Crystal record: Hf4Zr3Ti3Cu2 (R-3m)

Hf4Zr3Ti3Cu2 was built from Hf2Ti3Rh (R-3m; itself a constructed crystal) by making a 1 + 1 superlattice of Ti and Zr (0001) planes (on the ordered crystal's own axes), then replacing Rh by Cu.

How was it computed?
The geometry is from r2SCAN (VASP, 500 eV cutoff) under symmetry constraints. Values from PBEsol (VASP) and the machine-learned potential PET-OMAD-S follow a separate relaxation.

Computing times, on virtual CPUs of a shared AMD EPYC server
Method | k-points | One run
r2SCAN (VASP) | 6×6×6 | not given
r2SCAN (GPAW) | 6×6×6 | 16 min on 8 CPUs
PBEsol (VASP) | 6×6×6 | not given
PET-OMAD-S | n/a | under 1 s on 1 CPU
One run is the wall time to compute the 12-atom cell from scratch, at fixed geometry with those k-points, plus any analysis of its bands, orbitals and charges, which differs between methods.

A machine-learned potential finds that this structure, once disturbed, distorts and gains at least 52 meV per atom. The density of states is a broadened average over interpolated bands, and can be 20% or more from the value at the Fermi level itself.

Where are the atoms?
The crystal is trigonal (R-3m). Its primitive cell in extended XYZ format, in Å:
12
Lattice="5.7472 0 0 2.8736 4.9773 0 0 3.3182 8.2239" pbc="T T T"
Zr 1.437 0.83 2.056
Zr 4.31 0.83 2.056
Zr 2.874 3.318 2.056
Ti 4.31 2.489 6.168
Ti 1.437 2.489 6.168
Ti 5.747 4.977 6.168
Cu 5.747 3.318 8.123
Cu 5.747 6.636 4.213
Hf 5.747 3.318 0.467
Hf 2.874 4.977 4.732
Hf 5.747 3.318 3.645
Hf 2.874 4.977 7.604

What is known of its stability?
At 0 K, PET-OMAD-S finds it unstable against strain. In r2SCAN it is unstable against its elements.

What does the calculation predict?
Method | Formation energy (eV/atom) | Volume per atom (Å³) | Density of states within 0.4 eV of E_F (states/eV per atom)
r2SCAN | 0.087 | 19.60 | 1.24
PBEsol | 0.072 | 18.91 | 1.34
PET-OMAD-S | 0.076 | 18.93 | n/a

It has no band gap in r2SCAN, and the states at the Fermi level are mainly Ti d, Zr d and Hf d.